Relaxed structures from a DFT study of interstitial H in amorphous In-Ga oxide (In:Ga = 1:1)

They can include metastable forms and reference structures, such as a clean host or a free molecule. Learned potentials proposed many of the starting structures, and made any amorphous part.

A periodic cell (Ga36HIn36O108, charge +1), relaxed in r2SCAN:
181
Lattice="13.1988 0 0 0 13.1988 0 0 0 13.1988" pbc="T T T"
O 6.352 3.514 0.067
Ga 7.417 12.257 0.088
In 6.966 7.561 0.227
In 4.826 10.031 0.229
In 12.338 9.538 0.313
Ga 5.08 4.784 0.438
Ga 6.041 1.682 0.465
O 8.944 6.841 0.495
Ga 10.442 12.98 0.496
O 0.689 3.816 0.554
O 2.532 6.146 0.557
O 2.931 9.061 0.668
O 1.307 11.793 0.966
In 8.894 3.065 1.292
O 6.539 9.268 1.328
O 11.553 11.688 1.319
O 12.812 1.167 1.361
O 5.795 6.149 1.523
O 3.914 11.309 1.507
O 10.932 3.588 1.605
O 10.6 9.138 1.582
O 4.825 0.95 1.671
O 3.919 3.96 1.744
O 9.903 1.035 1.767
In 12.659 4.872 1.825
O 11.917 6.792 1.752
Ga 10.138 7.353 1.771
Ga 2.272 10.348 1.843
Ga 13.116 12.61 1.815
O 7.14 12.229 1.91
O 0.388 9.355 2.039
O 7.256 2.018 2.111
Ga 11.578 2.078 2.458
Ga 4.033 2.287 2.602
In 2.958 5.728 2.568
In 5.191 12.245 2.811
O 8.193 4.361 2.858
Ga 13.156 7.743 2.853
O 0.966 6.165 3.027
Ga 6.867 9.404 3.112
In 10.467 10.502 3.091
In 8.281 0.393 3.225
O 12.924 3.411 3.325
O 2.457 1.647 3.354
Ga 5.847 6.356 3.396
O 9.7 6.942 3.488
O 4.147 7.087 3.599
O 13.07 12.537 3.623
Ga 6.887 3.183 3.66
O 2.428 10.206 3.688
O 5.441 10.26 3.83
Ga 1.39 3.008 3.935
O 6.955 7.717 3.874
O 5.147 2.571 4.043
Ga 9.225 5.259 4.037
O 8.543 9.838 3.993
O 9.853 12.288 4.013
O 11.27 1.528 4.191
O 2.568 4.391 4.212
O 6.098 4.895 4.547
O 4.375 12.954 4.545
O 8.065 2.043 4.608
O 12.955 7.789 4.647
In 0.691 10.806 4.585
Ga 11.484 12.938 4.584
In 3.982 8.985 4.678
O 11.808 10.391 4.706
O 7.092 12.547 4.679
O 10.52 4.449 5.011
In 8.708 7.926 5.14
In 2.707 0.707 5.309
In 12.069 3.085 5.412
In 1.203 6.333 5.417
In 4.255 3.828 5.489
O 0.849 2.271 5.591
O 8.444 5.898 5.695
O 2.505 8.004 5.746
In 8.1 11.072 5.737
O 1.429 12.441 5.885
Ga 5.671 12.938 5.868
O 13.16 4.776 6.314
In 12.139 8.865 6.264
H 13.013 13.041 6.3
Ga 7.765 1.927 6.417
O 12.032 12.926 6.354
Ga 6.851 5.287 6.503
O 10.247 8.179 6.504
O 3.293 2.231 6.633
O 5.521 6.813 6.615
O 4.906 9.547 6.609
O 0.715 10.066 6.629
O 6.054 1.355 6.682
Ga 9.731 4.378 6.703
O 2.828 5.152 6.667
O 7.72 9.024 6.765
O 8.064 3.663 6.876
O 5.446 4.233 7.137
O 10.93 2.952 7.18
O 6.544 11.697 7.177
O 4.099 12.666 7.159
In 1.587 3.456 7.289
O 0.315 7.415 7.26
O 9.472 11.351 7.332
Ga 6.083 8.374 7.412
Ga 1.874 8.692 7.388
Ga 1.598 11.558 7.472
O 8.777 0.915 7.585
Ga 4.049 6.178 7.606
Ga 4.729 11.004 7.752
In 12.326 5.89 8.033
O 2.885 10.386 8.046
O 10.299 5.426 8.142
In 9.439 9.296 8.146
In 4.591 1.238 8.231
In 11.514 11.898 8.16
O 11.613 9.797 8.3
Ga 10.182 1.838 8.4
O 7.208 5.615 8.416
O 3.02 7.54 8.388
In 7.915 12.434 8.667
O 0.629 12.331 8.798
O 0.864 4.88 8.866
O 1.054 2.229 8.997
Ga 5.8 4.252 8.995
O 11.368 0.59 9.06
Ga 8.8 6.092 9.085
O 4.377 2.999 9.228
O 4.513 5.589 9.342
O 5.964 8.227 9.261
O 1.186 9.056 9.447
O 6.262 0.371 9.628
O 9.396 7.758 9.551
O 8.255 10.509 9.645
Ga 1.399 0.558 9.75
In 1.565 6.853 9.716
O 4.937 10.813 9.668
O 3.264 0.509 9.848
O 9.509 2.609 9.924
O 12.585 7.082 9.951
Ga 0.706 3.637 10.246
In 12.497 9.487 10.232
In 3.005 9.798 10.153
O 6.723 3.45 10.431
O 11.109 11.418 10.383
O 8.908 13.095 10.454
In 6.602 9.684 10.631
Ga 10.738 0.044 10.702
In 4.96 6.967 10.75
In 7.72 1.601 10.778
O 8.821 5.462 10.847
In 4.767 12.627 10.987
O 12.336 3.17 11.116
In 3.88 2.619 11.151
In 10.417 3.968 11.242
O 2.947 7.781 11.179
O 1.086 5.456 11.377
In 9.509 10.471 11.416
O 0.888 0.265 11.565
O 1.831 2.91 11.593
Ga 12.738 6.464 11.724
In 9.658 7.304 11.694
O 3.083 11.261 11.671
Ga 7.399 4.468 11.822
O 11.048 8.977 11.8
O 8.158 8.871 11.935
O 0.194 10.483 11.939
O 6.31 5.972 12.101
O 5.419 8.574 12.055
O 4.873 1.183 12.173
O 3.889 4.488 12.203
O 11.157 5.763 12.157
O 6.145 11.37 12.223
O 11.231 0.717 12.316
Ga 1.4 11.816 12.271
O 8.842 3.414 12.487
In 0.014 1.963 12.636
Ga 2.079 4.573 12.749
O 0.315 7.811 12.709
O 7.465 0.843 12.782
Ga 2.155 7.735 12.916
O 9.187 11.746 13.06

A periodic cell (Ga36HIn36O108, charge +1), relaxed in HSE06:
181
Lattice="13.1988 0 0 0 13.1988 0 0 0 13.1988" pbc="T T T"
O 6.333 3.509 0.055
Ga 7.405 12.269 0.077
In 6.975 7.551 0.222
In 4.852 10.011 0.248
In 12.347 9.528 0.302
Ga 6.029 1.687 0.458
O 0.679 3.821 0.546
Ga 5.072 4.774 0.455
O 8.958 6.877 0.485
Ga 10.441 12.977 0.494
O 2.527 6.147 0.569
O 2.945 9.065 0.646
O 1.3 11.782 0.954
O 12.811 1.161 1.347
In 8.915 3.054 1.317
O 6.548 9.245 1.333
O 11.553 11.688 1.306
O 5.812 6.139 1.522
O 3.916 11.297 1.493
O 10.945 3.581 1.633
O 10.639 9.127 1.601
O 4.82 0.97 1.678
O 9.906 1.032 1.766
O 3.922 3.968 1.77
In 12.674 4.852 1.849
O 11.922 6.759 1.765
Ga 10.153 7.348 1.771
Ga 2.268 10.337 1.824
Ga 13.111 12.603 1.8
O 7.115 12.248 1.901
O 0.405 9.319 2.006
O 7.268 2.016 2.108
Ga 11.595 2.069 2.464
Ga 4.035 2.296 2.626
In 2.954 5.724 2.582
Ga 13.158 7.731 2.848
In 5.169 12.246 2.79
O 8.212 4.338 2.881
O 0.974 6.157 3.042
Ga 6.862 9.399 3.119
In 10.476 10.492 3.096
In 8.277 0.375 3.225
O 12.95 3.399 3.337
O 2.477 1.646 3.406
Ga 5.848 6.356 3.396
O 9.683 6.939 3.479
O 4.149 7.092 3.581
O 13.071 12.535 3.606
Ga 6.9 3.169 3.664
O 2.412 10.201 3.671
O 5.421 10.249 3.808
O 6.95 7.718 3.882
Ga 1.404 3.002 3.981
Ga 9.227 5.262 4.049
O 8.539 9.839 3.999
O 9.883 12.29 3.963
O 5.158 2.588 4.053
O 11.293 1.534 4.197
O 2.588 4.381 4.22
O 4.415 12.953 4.541
O 8.055 2.01 4.608
O 6.103 4.903 4.551
O 12.935 7.767 4.638
In 0.704 10.835 4.587
Ga 11.493 12.944 4.567
In 3.966 8.984 4.666
O 11.84 10.376 4.673
O 7.132 12.525 4.705
O 10.523 4.455 5.021
In 8.704 7.925 5.134
In 2.757 0.686 5.335
In 12.068 3.098 5.421
In 1.18 6.345 5.423
In 4.26 3.825 5.502
O 0.833 2.295 5.629
O 8.446 5.91 5.696
O 2.491 8.003 5.734
In 8.08 11.034 5.762
O 1.448 12.445 5.885
Ga 5.7 12.929 5.872
In 12.14 8.873 6.238
O 13.159 4.796 6.321
O 12.031 12.878 6.34
H 13.001 13.03 6.307
Ga 7.769 1.922 6.418
Ga 6.851 5.288 6.499
O 10.236 8.25 6.473
O 3.294 2.23 6.637
O 5.515 6.806 6.639
O 4.897 9.55 6.601
O 0.714 10.066 6.614
O 6.064 1.341 6.695
Ga 9.737 4.378 6.708
O 2.828 5.136 6.678
O 8.069 3.665 6.843
O 7.711 9.016 6.767
O 5.448 4.234 7.142
O 4.112 12.672 7.149
O 10.918 2.945 7.181
O 0.292 7.434 7.247
O 6.539 11.686 7.19
In 1.584 3.463 7.296
O 9.452 11.346 7.339
Ga 6.069 8.377 7.411
Ga 1.867 8.685 7.38
Ga 1.577 11.551 7.472
O 8.763 0.927 7.61
Ga 4.046 6.159 7.619
Ga 4.716 11.005 7.75
In 12.339 5.9 8.039
O 2.872 10.385 8.04
O 10.315 5.444 8.125
In 9.438 9.299 8.146
In 4.598 1.238 8.233
In 11.482 11.899 8.159
O 11.61 9.813 8.302
Ga 10.174 1.843 8.415
O 7.227 5.599 8.409
O 2.993 7.516 8.377
In 7.904 12.432 8.67
O 0.63 12.347 8.79
O 0.853 4.885 8.875
O 1.056 2.242 9
Ga 5.817 4.255 9
O 11.347 0.577 9.056
Ga 8.811 6.086 9.082
O 4.421 2.983 9.255
O 5.957 8.242 9.261
O 4.534 5.594 9.353
O 9.393 7.759 9.534
O 1.184 9.061 9.456
O 6.251 0.359 9.632
Ga 1.4 0.566 9.743
In 1.567 6.864 9.73
O 8.246 10.514 9.655
O 4.919 10.811 9.667
O 3.263 0.516 9.834
O 12.602 7.089 9.942
O 9.521 2.606 9.952
In 2.992 9.81 10.148
Ga 0.695 3.639 10.248
In 12.492 9.495 10.225
O 6.762 3.455 10.427
O 11.08 11.418 10.381
O 8.893 13.111 10.437
In 6.596 9.692 10.629
Ga 10.718 0.04 10.7
In 4.977 6.982 10.744
In 7.699 1.595 10.759
O 8.828 5.468 10.842
In 4.747 12.629 10.986
O 12.331 3.185 11.134
In 3.865 2.619 11.159
O 2.962 7.788 11.172
In 10.41 3.973 11.264
O 1.09 5.47 11.378
In 9.504 10.463 11.42
O 0.886 0.279 11.56
O 1.824 2.92 11.587
O 3.047 11.282 11.632
Ga 12.74 6.475 11.714
In 9.656 7.309 11.68
Ga 7.402 4.471 11.832
O 11.048 8.977 11.791
O 8.16 8.872 11.918
O 0.165 10.498 11.931
O 11.155 5.783 12.121
O 6.316 5.979 12.093
O 5.435 8.577 12.055
O 4.846 1.177 12.17
O 3.877 4.467 12.231
O 6.126 11.372 12.229
O 11.225 0.705 12.309
Ga 1.38 11.823 12.258
O 8.854 3.474 12.536
In 0.013 1.967 12.631
O 0.327 7.817 12.692
O 7.441 0.849 12.76
Ga 2.068 4.58 12.752
Ga 2.166 7.729 12.91
O 9.173 11.759 13.043

A periodic cell (Ga36In36O108), relaxed in r2SCAN:
180
Lattice="13.1988 0 0 0 13.1988 0 0 0 13.1988" pbc="T T T"
O 6.31 3.489 0.077
Ga 7.461 12.244 0.104
In 12.356 9.659 0.189
In 4.851 10.04 0.243
In 7.009 7.549 0.259
O 0.646 3.805 0.423
Ga 10.502 12.959 0.373
Ga 6.022 1.649 0.505
Ga 5.073 4.759 0.52
O 9.027 6.913 0.621
O 2.318 6.166 0.65
O 2.999 9.031 0.691
O 11.816 11.724 0.835
O 1.532 11.886 1.037
O 10.951 3.477 1.248
O 12.947 1.162 1.29
In 8.915 2.878 1.268
In 12.404 4.984 1.277
O 6.553 9.242 1.37
O 5.836 6.13 1.531
O 9.809 0.937 1.613
O 4.779 0.943 1.723
O 4.033 11.168 1.709
Ga 13.18 12.58 1.717
O 3.876 4.034 1.808
O 0.527 9.413 1.803
O 12.002 6.887 1.859
Ga 10.208 7.494 1.894
O 10.706 9.263 1.854
Ga 2.307 10.307 1.898
O 7.118 12.208 1.907
O 7.22 1.961 2.128
Ga 11.867 2.276 2.303
Ga 3.998 2.329 2.597
In 2.864 5.888 2.63
O 8.304 4.23 2.873
Ga 13.163 8.004 2.871
In 5.25 12.274 2.904
O 12.94 3.702 3.035
Ga 6.943 9.314 3.121
In 8.357 0.287 3.172
O 2.379 1.795 3.31
Ga 5.881 6.307 3.403
O 1.107 6.722 3.494
O 12.985 12.326 3.502
O 9.819 6.861 3.579
O 4.224 7.115 3.62
In 10.647 10.289 3.646
Ga 6.921 3.112 3.667
O 9.98 12.258 3.724
Ga 1.274 3.193 3.836
O 7.065 7.612 3.839
O 2.408 10.136 3.757
O 11.351 1.595 3.863
O 5.134 2.541 4.049
Ga 9.328 5.151 4.047
O 8.565 9.753 4.128
O 5.662 10.207 4.078
O 2.51 4.511 4.226
O 12.472 9.014 4.269
O 6.133 4.84 4.546
Ga 11.495 13.025 4.479
O 8.044 1.929 4.626
O 7 12.539 4.633
O 4.247 12.917 4.62
In 3.999 8.985 4.725
In 0.664 10.81 4.701
O 10.534 4.249 5.071
In 2.511 0.771 5.198
In 8.747 7.828 5.206
O 0.813 2.303 5.44
In 4.268 3.789 5.498
In 1.397 6.214 5.54
O 11.648 11.074 5.476
In 11.927 2.682 5.575
O 8.484 5.81 5.698
In 7.553 10.798 5.73
O 2.549 7.99 5.816
Ga 5.621 13.028 5.81
O 1.373 12.453 5.892
O 11.54 0.543 6.161
O 0.008 4.682 6.301
Ga 7.754 1.877 6.436
Ga 6.879 5.236 6.521
O 10.271 8.33 6.516
In 12.166 9.054 6.481
O 3.245 2.188 6.601
O 5.992 1.364 6.712
Ga 9.729 4.365 6.748
O 2.898 5.058 6.694
O 5.499 6.739 6.653
O 4.95 9.53 6.667
O 0.824 10.089 6.725
O 7.657 8.875 6.836
O 8.071 3.605 6.898
O 0.218 7.394 7.052
O 5.477 4.186 7.151
O 9.085 11.309 7.199
O 6.314 11.804 7.18
In 1.549 3.38 7.259
In 11.072 12.111 7.317
O 10.992 3.072 7.413
Ga 1.915 8.695 7.437
O 3.755 12.577 7.377
Ga 6.023 8.273 7.505
Ga 1.874 11.692 7.484
O 8.757 0.908 7.631
Ga 4.06 6.089 7.687
Ga 4.686 10.972 7.842
O 10.275 5.56 8.046
In 12.354 5.766 7.956
In 4.508 1.204 8.249
In 9.401 9.345 8.191
O 2.925 10.254 8.152
O 11.501 10.204 8.271
Ga 10.217 1.786 8.431
O 7.269 5.589 8.434
O 2.949 7.411 8.404
In 7.847 12.416 8.68
O 0.98 4.822 8.813
O 11.299 0.355 8.917
O 1.074 2.143 8.987
Ga 5.868 4.224 9.005
O 0.936 12.137 9.035
Ga 8.852 6.123 9.121
O 4.435 2.983 9.236
O 5.902 8.178 9.336
O 4.58 5.547 9.4
O 1.106 9.014 9.422
O 6.265 0.383 9.636
O 9.363 7.805 9.605
In 1.49 6.857 9.749
O 8.26 10.502 9.698
O 4.976 10.809 9.727
Ga 1.496 0.54 9.831
O 12.511 6.792 9.836
In 12.839 10.465 9.922
O 3.341 0.57 9.972
O 9.578 2.546 9.976
Ga 0.777 3.634 10.205
In 2.937 9.802 10.261
O 6.778 3.441 10.447
O 8.9 13.063 10.426
Ga 10.738 13.188 10.631
In 6.603 9.639 10.672
In 7.781 1.59 10.804
In 4.921 6.922 10.844
O 11.203 11.422 10.818
O 8.982 5.445 10.882
O 12.386 3.162 11.018
In 4.851 12.633 11.031
In 3.954 2.661 11.175
O 2.917 7.796 11.21
In 10.476 3.887 11.337
O 1.096 5.475 11.361
O 1.908 2.942 11.544
In 9.542 10.364 11.492
O 0.969 0.266 11.624
Ga 12.704 6.509 11.643
In 9.691 7.272 11.789
O 3.25 11.262 11.776
Ga 7.419 4.453 11.854
O 0.524 10.484 11.858
O 8.129 8.805 11.969
O 10.997 8.891 11.984
O 6.42 5.987 12.089
O 5.419 8.536 12.111
O 11.187 0.847 12.201
O 4.852 1.192 12.237
O 3.905 4.598 12.245
O 6.186 11.346 12.255
O 11.318 5.637 12.427
Ga 1.587 11.876 12.38
O 8.812 3.375 12.484
In 0.004 1.942 12.552
O 0.281 7.827 12.647
Ga 2.07 4.603 12.728
O 7.438 0.829 12.783
Ga 2.087 7.784 12.95
O 9.194 11.725 13.042

A periodic cell (Ga36In36O108), relaxed in HSE06:
180
Lattice="13.1988 0 0 0 13.1988 0 0 0 13.1988" pbc="T T T"
O 6.275 3.486 0.065
Ga 7.433 12.254 0.089
In 12.359 9.657 0.18
In 7.017 7.535 0.261
In 4.878 10.008 0.269
O 0.616 3.804 0.394
Ga 10.471 12.943 0.371
Ga 6.003 1.653 0.503
Ga 5.049 4.747 0.545
O 9.03 6.927 0.626
O 2.315 6.161 0.658
O 3.008 9.028 0.674
O 11.784 11.711 0.836
O 1.496 11.871 1.004
In 12.385 4.984 1.244
O 12.957 1.151 1.268
In 8.944 2.857 1.307
O 10.973 3.451 1.284
O 6.564 9.214 1.379
O 5.851 6.114 1.536
O 9.738 0.89 1.604
O 3.998 11.199 1.635
O 4.76 0.973 1.731
Ga 13.155 12.566 1.697
O 3.865 4.049 1.843
O 0.523 9.39 1.777
O 11.999 6.865 1.879
Ga 10.21 7.487 1.908
O 10.71 9.249 1.885
Ga 2.293 10.306 1.861
O 7.062 12.226 1.89
O 7.21 1.977 2.122
Ga 11.969 2.305 2.319
Ga 3.994 2.347 2.627
In 2.848 5.895 2.641
O 8.34 4.198 2.913
Ga 13.159 8.004 2.87
In 5.194 12.26 2.876
O 13.002 3.728 3.017
Ga 6.912 9.317 3.145
In 8.315 0.261 3.163
O 2.385 1.826 3.368
Ga 5.879 6.309 3.41
O 1.119 6.748 3.513
O 12.955 12.296 3.478
O 9.8 6.853 3.585
O 4.22 7.113 3.606
In 10.639 10.289 3.647
Ga 6.928 3.105 3.674
O 2.392 10.144 3.721
O 9.953 12.248 3.729
O 11.403 1.584 3.84
Ga 1.285 3.225 3.901
O 7.043 7.626 3.871
O 5.56 10.208 3.978
O 5.133 2.579 4.065
Ga 9.347 5.141 4.078
O 8.545 9.755 4.14
O 2.522 4.541 4.258
O 12.482 9.033 4.259
Ga 11.478 13.01 4.454
O 8.015 1.884 4.625
O 6.151 4.853 4.556
O 7.015 12.485 4.649
O 4.271 12.941 4.605
In 3.974 8.989 4.697
In 0.67 10.822 4.682
O 10.56 4.232 5.09
In 2.546 0.785 5.221
In 8.742 7.827 5.21
O 0.791 2.334 5.483
In 4.284 3.808 5.524
O 11.636 11.074 5.467
In 11.902 2.621 5.598
In 1.417 6.234 5.551
O 8.508 5.817 5.715
O 2.56 8 5.821
In 7.657 10.829 5.769
Ga 5.633 12.988 5.812
O 1.407 12.459 5.863
O 11.52 0.52 6.138
O 0.045 4.743 6.322
Ga 7.744 1.868 6.437
Ga 6.902 5.227 6.531
O 10.27 8.369 6.497
In 12.168 9.074 6.456
O 3.24 2.209 6.612
O 4.956 9.53 6.642
O 5.993 1.328 6.714
O 2.924 5.066 6.716
O 5.523 6.73 6.69
O 0.833 10.106 6.698
Ga 9.756 4.354 6.763
O 7.675 8.895 6.839
O 8.095 3.597 6.861
O 0.222 7.44 7.05
O 5.511 4.165 7.162
O 9.118 11.318 7.242
O 6.343 11.778 7.188
In 1.547 3.413 7.268
In 11.095 12.109 7.319
O 10.978 3.033 7.421
Ga 1.907 8.704 7.433
O 3.787 12.578 7.352
Ga 6.035 8.292 7.488
Ga 1.88 11.691 7.46
O 8.729 0.911 7.654
Ga 4.073 6.104 7.708
Ga 4.696 10.964 7.827
In 12.383 5.811 7.958
O 10.315 5.549 8.05
O 2.93 10.262 8.13
In 4.519 1.208 8.246
In 9.424 9.342 8.202
O 11.526 10.207 8.253
O 7.309 5.564 8.439
O 2.939 7.413 8.405
Ga 10.188 1.776 8.46
In 7.841 12.407 8.697
O 0.975 4.832 8.83
O 11.274 0.342 8.918
O 1.064 2.158 8.976
Ga 5.891 4.226 9.018
O 0.929 12.157 8.994
Ga 8.886 6.116 9.122
O 4.486 2.965 9.269
O 5.91 8.195 9.324
O 4.607 5.553 9.409
O 1.127 9.038 9.425
O 6.253 0.361 9.645
O 9.39 7.802 9.594
O 8.26 10.493 9.707
O 4.97 10.8 9.717
Ga 1.492 0.55 9.805
O 12.543 6.817 9.836
In 1.505 6.873 9.765
O 3.334 0.573 9.941
In 12.848 10.48 9.901
O 9.568 2.531 10.012
Ga 0.755 3.632 10.202
In 2.961 9.799 10.233
O 8.885 13.069 10.418
O 6.822 3.446 10.452
Ga 10.719 13.156 10.63
In 6.601 9.647 10.671
In 7.75 1.573 10.789
In 4.957 6.941 10.829
O 11.166 11.384 10.771
O 9.011 5.454 10.882
O 12.367 3.169 11.027
In 4.822 12.629 11.026
In 3.928 2.65 11.182
O 2.942 7.8 11.201
In 10.458 3.887 11.35
O 1.103 5.492 11.364
O 1.891 2.944 11.529
In 9.534 10.338 11.505
O 0.96 0.278 11.594
Ga 12.711 6.519 11.639
O 3.2 11.278 11.71
In 9.683 7.265 11.799
O 0.462 10.515 11.846
Ga 7.406 4.44 11.888
O 8.123 8.787 11.953
O 10.973 8.876 12.03
O 6.431 5.994 12.081
O 5.432 8.539 12.107
O 11.183 0.804 12.197
O 4.822 1.179 12.232
O 3.884 4.559 12.276
O 6.157 11.341 12.254
Ga 1.561 11.881 12.349
O 11.337 5.638 12.426
In 13.188 1.931 12.533
O 8.828 3.442 12.555
O 0.298 7.838 12.628
Ga 2.052 4.601 12.727
O 7.403 0.833 12.762
Ga 2.101 7.772 12.941
O 9.159 11.72 13.019

A periodic cell (Ga36HIn36O108, charge +1), relaxed in r2SCAN:
181
Lattice="13.1988 0 0 0 13.1988 0 0 0 13.1988" pbc="T T T"
O 6.382 3.503 0.117
Ga 7.471 12.251 0.106
In 7.007 7.557 0.247
In 12.366 9.658 0.195
In 4.85 10.049 0.236
Ga 10.534 12.972 0.35
Ga 6.046 1.651 0.494
O 0.657 3.822 0.527
Ga 5.104 4.765 0.507
O 9.017 6.913 0.595
O 2.349 6.174 0.652
O 3.003 9.043 0.695
O 11.828 11.733 0.849
O 1.549 11.897 1.052
In 8.834 2.989 1.226
O 12.876 1.175 1.342
O 10.868 3.561 1.43
O 6.564 9.258 1.357
O 5.816 6.155 1.535
O 9.934 1.029 1.622
In 12.454 4.908 1.552
O 4.82 0.934 1.721
O 4.055 11.167 1.724
Ga -0.001 12.588 1.724
O 3.916 4.021 1.812
O 10.735 9.257 1.839
O 0.541 9.411 1.818
O 11.996 6.862 1.871
Ga 10.206 7.493 1.855
Ga 2.323 10.315 1.908
O 7.158 12.22 1.915
O 7.259 1.948 2.134
Ga 11.559 2.086 2.307
Ga 4.025 2.315 2.589
In 2.882 5.875 2.625
O 8.193 4.298 2.846
Ga 13.157 8.001 2.87
In 5.278 12.278 2.905
Ga 6.947 9.311 3.105
In 8.374 0.317 3.183
O 12.873 3.576 3.209
O 2.419 1.725 3.301
Ga 5.861 6.312 3.405
O 1.069 6.664 3.47
O 9.765 6.926 3.547
O 13.026 12.323 3.518
O 4.203 7.121 3.636
In 10.614 10.28 3.629
Ga 6.901 3.117 3.67
O 10.006 12.285 3.693
Ga 1.326 3.114 3.804
O 2.435 10.167 3.771
O 7.035 7.623 3.855
O 11.28 1.565 4.02
Ga 9.224 5.233 3.997
O 5.141 2.506 4.062
O 8.553 9.767 4.126
O 5.694 10.215 4.099
O 2.516 4.474 4.193
O 12.485 9.027 4.275
Ga 11.534 12.977 4.479
O 8.056 1.963 4.619
O 6.085 4.842 4.555
O 7.022 12.559 4.626
O 4.264 12.885 4.645
In 4.01 8.988 4.739
In 0.682 10.785 4.706
O 10.49 4.403 4.994
In 2.556 0.749 5.233
In 8.725 7.851 5.214
In 12.034 3.03 5.351
O 0.853 2.299 5.461
In 4.258 3.789 5.487
In 1.398 6.228 5.529
O 11.575 11.079 5.465
O 8.431 5.836 5.689
In 7.457 10.766 5.719
O 2.51 8.026 5.801
Ga 5.663 13.08 5.792
O 1.286 12.516 5.952
O 11.985 0.373 6.232
H 12.949 0.161 6.293
O 13.188 4.712 6.289
Ga 7.771 1.894 6.428
Ga 6.84 5.255 6.524
O 10.257 8.301 6.53
In 12.145 9.042 6.474
O 3.265 2.187 6.615
O 5.456 6.755 6.648
O 6.007 1.393 6.729
Ga 9.71 4.363 6.69
O 2.866 5.057 6.675
O 4.962 9.557 6.662
O 0.797 10.113 6.732
O 7.632 8.87 6.845
O 8.048 3.623 6.895
O 0.205 7.401 7.042
O 10.952 2.981 7.178
O 5.432 4.212 7.162
O 9.042 11.284 7.186
O 6.285 11.842 7.172
In 1.553 3.367 7.276
Ga 1.889 8.698 7.444
In 11.006 12.033 7.364
O 3.69 12.59 7.401
O 8.824 0.862 7.53
Ga 5.994 8.272 7.515
Ga 1.859 11.699 7.523
Ga 4.038 6.07 7.686
Ga 4.666 10.997 7.837
In 12.345 5.799 7.977
O 10.277 5.468 8.068
O 2.918 10.247 8.147
In 9.367 9.322 8.195
In 4.507 1.206 8.263
O 11.483 10.163 8.283
Ga 10.236 1.807 8.358
O 7.232 5.607 8.425
O 2.92 7.398 8.389
In 7.837 12.432 8.665
O 0.953 4.806 8.811
O 11.286 0.351 8.861
O 1.075 2.139 9.016
Ga 5.836 4.225 9.013
Ga 8.833 6.1 9.095
O 0.922 12.138 9.072
O 4.402 2.988 9.247
O 5.883 8.193 9.342
O 4.552 5.552 9.411
O 1.104 9.021 9.424
O 6.27 0.4 9.626
O 9.375 7.773 9.582
O 8.263 10.519 9.698
O 4.974 10.828 9.72
In 1.494 6.856 9.772
Ga 1.493 0.538 9.87
O 9.601 2.579 9.891
O 12.534 6.801 9.853
O 3.341 0.579 10.003
In 12.823 10.437 9.95
Ga 0.77 3.636 10.229
In 2.936 9.811 10.264
O 6.765 3.438 10.438
O 8.908 13.1 10.392
Ga 10.745 0.017 10.599
In 6.605 9.654 10.669
In 7.804 1.618 10.805
In 4.916 6.934 10.843
O 11.194 11.447 10.787
O 8.915 5.449 10.862
In 4.864 12.64 11.035
O 12.387 3.171 11.057
In 3.919 2.644 11.185
O 2.915 7.804 11.214
In 10.475 3.93 11.263
O 1.096 5.455 11.38
In 9.548 10.379 11.495
O 1.875 2.936 11.598
O 0.973 0.277 11.667
Ga 12.704 6.485 11.674
Ga 7.428 4.473 11.816
In 9.707 7.275 11.76
O 3.259 11.263 11.785
O 8.138 8.811 11.95
O 0.528 10.487 11.874
O 11.007 8.919 11.97
O 6.375 5.969 12.112
O 5.425 8.547 12.106
O 11.198 0.857 12.179
O 4.883 1.204 12.235
O 3.901 4.554 12.268
O 11.235 5.676 12.335
O 6.198 11.358 12.256
O 8.829 3.347 12.415
Ga 1.596 11.877 12.393
In 0.007 1.963 12.603
O 0.282 7.822 12.656
O 7.473 0.837 12.788
Ga 2.065 4.602 12.765
Ga 2.089 7.792 12.961
O 9.214 11.754 13.045
